Relaxed structures from a DFT study of Al(acac)(CH3)2 adsorbed on Al-terminated θ-CuAl2(001)

They can include metastable forms and reference structures, such as a clean host or a free molecule. Learned potentials proposed many of the starting structures, and made any amorphous part.

A slab (Al81C7Cu30H13O2), relaxed in rev-vdW-DF2 with the first 60 atoms held:
133
Lattice="13.5152 0 0 0 13.5152 0 0 0 25" pbc="T T F"
Al 2.275 0.068 6
Al 5.474 0.428 6
Al 13.447 2.275 6
Al 3.131 2.635 6
Al 7.681 2.771 6
Al 10.88 3.131 6
Al 5.338 4.978 6
Al 8.537 5.338 6
Al 13.087 5.474 6
Al 2.771 5.834 6
Al 10.744 7.681 6
Al 0.428 8.041 6
Al 4.978 8.177 6
Al 8.177 8.537 6
Al 2.635 10.384 6
Al 5.834 10.744 6
Al 10.384 10.88 6
Al 0.068 11.24 6
Al 8.041 13.087 6
Al 11.24 13.447 6
Cu 0 0 7.218
Cu 9.461 1.352 7.218
Cu 5.406 2.703 7.218
Cu 1.352 4.055 7.218
Cu 10.812 5.406 7.218
Cu 6.758 6.758 7.218
Cu 2.703 8.109 7.218
Cu 12.164 9.461 7.218
Cu 8.109 10.812 7.218
Cu 4.055 12.164 7.218
Al 3.987 0.924 8.435
Al 7.186 1.284 8.435
Al 11.736 1.419 8.435
Al 1.419 1.779 8.435
Al 9.393 3.627 8.435
Al 12.591 3.987 8.435
Al 3.627 4.122 8.435
Al 6.826 4.482 8.435
Al 1.284 6.33 8.435
Al 4.482 6.69 8.435
Al 9.033 6.826 8.435
Al 12.232 7.186 8.435
Al 6.69 9.033 8.435
Al 9.889 9.393 8.435
Al 0.924 9.529 8.435
Al 4.122 9.889 8.435
Al 12.096 11.736 8.435
Al 1.779 12.096 8.435
Al 6.33 12.232 8.435
Al 9.529 12.591 8.435
Cu 0 0 9.653
Cu 9.461 1.352 9.653
Cu 5.406 2.703 9.653
Cu 1.352 4.055 9.653
Cu 10.812 5.406 9.653
Cu 6.758 6.758 9.653
Cu 2.703 8.109 9.653
Cu 12.164 9.461 9.653
Cu 8.109 10.812 9.653
Cu 4.055 12.164 9.653
Al 5.472 0.411 10.804
Al 13.443 2.272 10.818
Al 3.129 2.587 10.768
Al 10.902 3.116 10.803
Al 5.317 4.965 10.814
Al 8.521 5.3 10.797
Al 13.101 5.518 10.796
Al 2.79 5.831 10.811
Al 10.732 7.695 10.803
Al 4.977 8.219 10.791
Al 8.189 8.531 10.815
Al 2.621 10.415 10.783
Al 5.835 10.761 10.828
Al 10.39 10.898 10.82
Al 0.096 11.251 10.784
Al 8.006 13.078 10.758
Al 11.239 13.431 10.814
Al 2.296 0.052 10.852
Al 7.671 2.753 10.854
Al 0.437 8.075 10.864
Cu 9.444 1.339 12.134
Cu 1.351 4.071 12.113
Cu 10.813 5.406 12.111
Cu 6.742 6.747 12.122
Cu 2.693 8.14 12.145
Cu 12.196 9.489 12.145
Cu 8.086 10.802 12.15
Cu 4.101 12.183 12.077
Cu 5.409 2.631 12.163
Cu 0.053 13.509 12.155
Al 7.12 0.957 12.978
Al 1.599 1.784 12.984
Al 6.535 9.038 12.996
Al 1.019 9.858 13.024
Al 11.746 1.445 13.085
Al 9.35 3.641 13.073
Al 12.573 3.936 13.059
Al 3.634 4.089 13.094
Al 6.859 4.46 13.078
Al 1.235 6.35 13.082
Al 4.441 6.612 13.059
Al 9.04 6.859 13.067
Al 12.263 7.18 13.081
Al 9.895 9.342 13.076
Al 4.052 9.959 13.13
Al 12.06 11.777 13.087
Al 9.54 12.572 13.083
Al 4.088 0.847 13.352
Al 6.241 11.98 13.422
Al 1.985 12.354 13.402
O 4 0.293 15.152
O 5.794 11.854 15.295
C 2.912 12.794 15.284
H 6.675 2.174 15.368
C 4.726 11.004 15.665
C 3.446 11.479 15.686
H 7.875 0.944 15.83
H 5.951 9.236 15.797
H 1.443 0.759 15.876
C 6.882 1.356 16.08
H 2.698 10.79 16.09
Al 5.479 13.492 16.242
C 1.873 13.336 16.261
C 5.172 9.765 16.37
H 1.05 12.614 16.386
H 4.333 9.076 16.543
H 6.986 1.834 17.071
H 2.312 0.022 17.252
H 5.61 10.043 17.345
C 5.031 13.082 18.115
H 4.287 12.292 18.293
H 4.656 0.481 18.608
H 5.946 12.8 18.663

A slab (Al81C7Cu30H13O2), relaxed in rev-vdW-DF2 with the first 60 atoms held:
133
Lattice="13.5152 0 0 0 13.5152 0 0 0 25" pbc="T T F"
Al 2.275 0.068 6
Al 5.474 0.428 6
Al 13.447 2.275 6
Al 3.131 2.635 6
Al 7.681 2.771 6
Al 10.88 3.131 6
Al 5.338 4.978 6
Al 8.537 5.338 6
Al 13.087 5.474 6
Al 2.771 5.834 6
Al 10.744 7.681 6
Al 0.428 8.041 6
Al 4.978 8.177 6
Al 8.177 8.537 6
Al 2.635 10.384 6
Al 5.834 10.744 6
Al 10.384 10.88 6
Al 0.068 11.24 6
Al 8.041 13.087 6
Al 11.24 13.447 6
Cu 0 0 7.218
Cu 9.461 1.352 7.218
Cu 5.406 2.703 7.218
Cu 1.352 4.055 7.218
Cu 10.812 5.406 7.218
Cu 6.758 6.758 7.218
Cu 2.703 8.109 7.218
Cu 12.164 9.461 7.218
Cu 8.109 10.812 7.218
Cu 4.055 12.164 7.218
Al 3.987 0.924 8.435
Al 7.186 1.284 8.435
Al 11.736 1.419 8.435
Al 1.419 1.779 8.435
Al 9.393 3.627 8.435
Al 12.591 3.987 8.435
Al 3.627 4.122 8.435
Al 6.826 4.482 8.435
Al 1.284 6.33 8.435
Al 4.482 6.69 8.435
Al 9.033 6.826 8.435
Al 12.232 7.186 8.435
Al 6.69 9.033 8.435
Al 9.889 9.393 8.435
Al 0.924 9.529 8.435
Al 4.122 9.889 8.435
Al 12.096 11.736 8.435
Al 1.779 12.096 8.435
Al 6.33 12.232 8.435
Al 9.529 12.591 8.435
Cu 0 0 9.653
Cu 9.461 1.352 9.653
Cu 5.406 2.703 9.653
Cu 1.352 4.055 9.653
Cu 10.812 5.406 9.653
Cu 6.758 6.758 9.653
Cu 2.703 8.109 9.653
Cu 12.164 9.461 9.653
Cu 8.109 10.812 9.653
Cu 4.055 12.164 9.653
Al 2.295 0.078 10.799
Al 5.499 0.421 10.789
Al 3.136 2.619 10.805
Al 7.712 2.801 10.802
Al 5.336 4.982 10.836
Al 8.538 5.319 10.783
Al 13.092 5.482 10.795
Al 2.787 5.817 10.806
Al 10.716 7.686 10.806
Al 0.422 8.015 10.814
Al 4.982 8.188 10.815
Al 8.186 8.527 10.814
Al 2.629 10.382 10.813
Al 5.832 10.726 10.819
Al 10.386 10.891 10.819
Al 0.103 11.225 10.793
Al 8.024 13.1 10.802
Al 11.231 13.43 10.761
Al 13.379 2.278 10.869
Al 10.868 3.131 10.906
Cu 9.47 1.389 12.147
Cu 5.434 2.733 12.122
Cu 1.323 4.017 12.14
Cu 10.798 5.418 12.087
Cu 6.746 6.751 12.12
Cu 2.695 8.101 12.125
Cu 12.154 9.442 12.13
Cu 8.109 10.806 12.133
Cu 4.067 12.151 12.115
Cu 0.015 13.511 12.11
Al 1.606 1.708 13.014
Al 7.035 4.444 13.033
Al 12.054 11.709 13.036
Al 4.086 0.901 13.126
Al 7.177 1.271 13.075
Al 12.548 3.981 13.06
Al 3.626 4.153 13.092
Al 1.247 6.317 13.083
Al 4.455 6.632 13.085
Al 9.014 6.792 13.113
Al 12.277 7.15 13.068
Al 6.647 9.029 13.091
Al 9.85 9.284 13.083
Al 0.936 9.58 13.084
Al 4.165 9.865 13.085
Al 1.792 12.06 13.085
Al 6.354 12.304 13.072
Al 9.522 12.577 13.08
Al 11.594 0.934 13.305
Al 9.527 3.647 13.341
C 11.866 3.313 14.923
H 13.241 1.595 15.029
O 10.38 3.482 14.983
C 12.174 1.841 15.159
H 7.721 1.452 15.515
H 6.974 3.032 15.893
H 0.095 4.144 15.891
H 12.216 5.253 15.861
C 12.514 4.2 15.988
H 12.999 12.998 16.036
C 7.71 2.29 16.24
C 11.601 1.128 16.252
Al 9.511 3.016 16.578
H 11.398 12.565 16.728
C 12.185 13.333 16.691
O 10.567 1.53 16.898
H 12.251 3.886 17.012
H 7.315 1.864 17.18
H 9.805 5.393 17.54
H 12.572 13.45 17.716
C 9.71 4.384 17.975
H 10.588 4.235 18.625
H 8.825 4.404 18.632

A slab (Al81C7Cu30H13O2), relaxed in rev-vdW-DF2 with the first 60 atoms held:
133
Lattice="13.5152 0 0 0 13.5152 0 0 0 25" pbc="T T F"
Al 2.275 0.068 6
Al 5.474 0.428 6
Al 13.447 2.275 6
Al 3.131 2.635 6
Al 7.681 2.771 6
Al 10.88 3.131 6
Al 5.338 4.978 6
Al 8.537 5.338 6
Al 13.087 5.474 6
Al 2.771 5.834 6
Al 10.744 7.681 6
Al 0.428 8.041 6
Al 4.978 8.177 6
Al 8.177 8.537 6
Al 2.635 10.384 6
Al 5.834 10.744 6
Al 10.384 10.88 6
Al 0.068 11.24 6
Al 8.041 13.087 6
Al 11.24 13.447 6
Cu 0 0 7.218
Cu 9.461 1.352 7.218
Cu 5.406 2.703 7.218
Cu 1.352 4.055 7.218
Cu 10.812 5.406 7.218
Cu 6.758 6.758 7.218
Cu 2.703 8.109 7.218
Cu 12.164 9.461 7.218
Cu 8.109 10.812 7.218
Cu 4.055 12.164 7.218
Al 3.987 0.924 8.435
Al 7.186 1.284 8.435
Al 11.736 1.419 8.435
Al 1.419 1.779 8.435
Al 9.393 3.627 8.435
Al 12.591 3.987 8.435
Al 3.627 4.122 8.435
Al 6.826 4.482 8.435
Al 1.284 6.33 8.435
Al 4.482 6.69 8.435
Al 9.033 6.826 8.435
Al 12.232 7.186 8.435
Al 6.69 9.033 8.435
Al 9.889 9.393 8.435
Al 0.924 9.529 8.435
Al 4.122 9.889 8.435
Al 12.096 11.736 8.435
Al 1.779 12.096 8.435
Al 6.33 12.232 8.435
Al 9.529 12.591 8.435
Cu 0 0 9.653
Cu 9.461 1.352 9.653
Cu 5.406 2.703 9.653
Cu 1.352 4.055 9.653
Cu 10.812 5.406 9.653
Cu 6.758 6.758 9.653
Cu 2.703 8.109 9.653
Cu 12.164 9.461 9.653
Cu 8.109 10.812 9.653
Cu 4.055 12.164 9.653
Al 7.697 2.793 10.749
Al 2.285 0.076 10.817
Al 13.453 2.265 10.825
Al 3.132 2.605 10.809
Al 10.931 3.114 10.778
Al 5.313 4.973 10.804
Al 8.538 5.327 10.802
Al 13.092 5.483 10.82
Al 2.783 5.814 10.82
Al 10.732 7.69 10.798
Al 0.404 8.03 10.813
Al 4.973 8.191 10.793
Al 8.208 8.536 10.798
Al 2.583 10.399 10.777
Al 5.832 10.739 10.768
Al 10.361 10.915 10.797
Al 11.222 13.426 10.783
Al 5.548 0.402 10.852
Al 0.042 11.246 10.86
Al 8.04 13.096 10.929
Cu 9.491 1.349 12.085
Cu 5.421 2.667 12.12
Cu 1.352 4.04 12.13
Cu 10.833 5.41 12.118
Cu 6.761 6.728 12.12
Cu 2.673 8.065 12.111
Cu 12.148 9.51 12.139
Cu 4.084 12.157 12.135
Cu 13.499 13.491 12.135
Cu 8.084 10.859 12.182
Al 9.39 3.659 13.011
Al 6.607 8.966 13.017
Al 4.05 9.811 13.048
Al 11.78 11.845 13.049
Al 3.968 0.916 13.088
Al 11.735 1.407 13.104
Al 1.479 1.744 13.094
Al 12.569 3.894 13.073
Al 3.633 4.112 13.101
Al 6.876 4.46 13.056
Al 1.182 6.331 13.072
Al 4.455 6.601 13.074
Al 9.066 6.879 13.075
Al 12.232 7.222 13.1
Al 9.873 9.36 13.055
Al 0.939 9.563 13.086
Al 1.768 12.045 13.077
Al 7.34 1.619 13.198
Al 6.083 11.595 13.433
Al 9.3 12.764 13.444
C 7.604 0.921 15.137
O 8.423 13.181 15.075
O 6.148 11.872 15.294
H 8.276 9.377 15.534
C 6.225 0.705 15.646
H 9.366 2.116 15.562
H 9.794 10.308 15.563
H 3.502 12.314 15.645
C 5.509 13.076 15.692
H 5.736 1.61 16.02
C 8.381 1.904 16.006
H 7.839 2.857 16.102
C 8.817 10.177 16.065
Al 7.813 11.86 16.242
C 4.176 12.871 16.319
H 3.705 0.315 16.574
H 8.541 1.487 17.015
H 9.042 9.792 17.075
H 4.284 12.27 17.238
C 7.561 12.442 18.102
H 7.038 13.396 18.26
H 8.547 12.524 18.592
H 7.009 11.669 18.665

A slab (Al81C7Cu30H13O2), relaxed in rev-vdW-DF2 with the first 60 atoms held:
133
Lattice="13.5152 0 0 0 13.5152 0 0 0 25" pbc="T T F"
Al 2.275 0.068 6
Al 5.474 0.428 6
Al 13.447 2.275 6
Al 3.131 2.635 6
Al 7.681 2.771 6
Al 10.88 3.131 6
Al 5.338 4.978 6
Al 8.537 5.338 6
Al 13.087 5.474 6
Al 2.771 5.834 6
Al 10.744 7.681 6
Al 0.428 8.041 6
Al 4.978 8.177 6
Al 8.177 8.537 6
Al 2.635 10.384 6
Al 5.834 10.744 6
Al 10.384 10.88 6
Al 0.068 11.24 6
Al 8.041 13.087 6
Al 11.24 13.447 6
Cu 0 0 7.218
Cu 9.461 1.352 7.218
Cu 5.406 2.703 7.218
Cu 1.352 4.055 7.218
Cu 10.812 5.406 7.218
Cu 6.758 6.758 7.218
Cu 2.703 8.109 7.218
Cu 12.164 9.461 7.218
Cu 8.109 10.812 7.218
Cu 4.055 12.164 7.218
Al 3.987 0.924 8.435
Al 7.186 1.284 8.435
Al 11.736 1.419 8.435
Al 1.419 1.779 8.435
Al 9.393 3.627 8.435
Al 12.591 3.987 8.435
Al 3.627 4.122 8.435
Al 6.826 4.482 8.435
Al 1.284 6.33 8.435
Al 4.482 6.69 8.435
Al 9.033 6.826 8.435
Al 12.232 7.186 8.435
Al 6.69 9.033 8.435
Al 9.889 9.393 8.435
Al 0.924 9.529 8.435
Al 4.122 9.889 8.435
Al 12.096 11.736 8.435
Al 1.779 12.096 8.435
Al 6.33 12.232 8.435
Al 9.529 12.591 8.435
Cu 0 0 9.653
Cu 9.461 1.352 9.653
Cu 5.406 2.703 9.653
Cu 1.352 4.055 9.653
Cu 10.812 5.406 9.653
Cu 6.758 6.758 9.653
Cu 2.703 8.109 9.653
Cu 12.164 9.461 9.653
Cu 8.109 10.812 9.653
Cu 4.055 12.164 9.653
Al 2.286 0.058 10.806
Al 5.462 0.408 10.845
Al 3.141 2.589 10.758
Al 7.684 2.771 10.823
Al 10.921 3.118 10.796
Al 5.323 4.983 10.815
Al 8.523 5.318 10.802
Al 13.102 5.491 10.802
Al 2.788 5.826 10.809
Al 10.704 7.7 10.801
Al 0.421 8.037 10.826
Al 4.975 8.225 10.792
Al 8.154 8.552 10.848
Al 2.604 10.408 10.769
Al 5.814 10.766 10.835
Al 10.377 10.904 10.818
Al 0.082 11.253 10.78
Al 7.995 13.089 10.772
Al 11.249 13.431 10.818
Al 13.468 2.262 10.858
Cu 9.479 1.35 12.114
Cu 5.421 2.671 12.147
Cu 1.371 4.024 12.133
Cu 10.813 5.411 12.111
Cu 6.736 6.777 12.138
Cu 2.682 8.134 12.132
Cu 12.151 9.473 12.126
Cu 4.011 12.185 12.072
Cu 0.066 0.002 12.178
Cu 8.05 10.835 12.166
Al 7.19 1.083 12.978
Al 1.765 1.702 12.978
Al 6.461 9.089 13.042
Al 0.957 9.765 12.959
Al 11.757 1.458 13.087
Al 9.364 3.641 13.069
Al 12.58 3.949 13.077
Al 3.657 4.136 13.072
Al 6.878 4.477 13.077
Al 1.247 6.32 13.082
Al 4.442 6.657 13.077
Al 9.042 6.871 13.072
Al 12.28 7.173 13.062
Al 9.86 9.363 13.083
Al 12.072 11.764 13.09
Al 9.555 12.582 13.077
Al 3.957 9.993 13.189
Al 6.184 12.09 13.32
Al 4.261 0.8 13.395
Al 1.874 12.241 13.402
O 4.547 0.183 15.163
O 2.327 12.239 15.283
C 5.348 12.445 15.278
H 0.971 1.684 15.576
C 3.156 11.133 15.599
C 4.517 11.293 15.638
H 1.542 9.704 15.704
H 2.409 2.703 15.797
H 7.135 13.508 15.883
H 5.077 10.436 16.027
C 1.893 1.805 16.174
Al 3.028 0.192 16.272
C 2.434 10.011 16.274
H 7.116 11.79 16.349
C 6.492 12.693 16.253
H 3.087 9.136 16.405
H 1.561 2.039 17.202
H 2.088 10.347 17.267
H 6.122 12.97 17.254
C 3.419 13.155 18.121
H 4.008 12.236 18.257
H 3.957 0.449 18.645
H 2.471 13.019 18.67
